Relaxed structures from a DFT study of a 3-layer stack of InSe in AbbA CaaC AbbA stacking; sites lettered from the bottom, anions in capitals

They can include metastable forms, forms that only their symmetry keeps from distorting, and reference structures, such as a clean host or a free molecule. Many lattices were held, and may come from another functional.

A free-standing sheet (6 In and 6 Se atoms), relaxed in optB86b-vdW:
12
Lattice="3.4831 -2.011 0 3.4831 2.011 0 0 0 37" pbc="T T F"
Se 0 0 7.374
In 2.322 0 8.678
In 2.322 0 11.476
Se 0 0 12.782
Se 4.644 0 15.794
In 0 0 17.101
In 0 0 19.899
Se 4.644 0 21.206
Se 0 0 24.218
In 2.322 0 25.524
In 2.322 0 28.322
Se 0 0 29.626
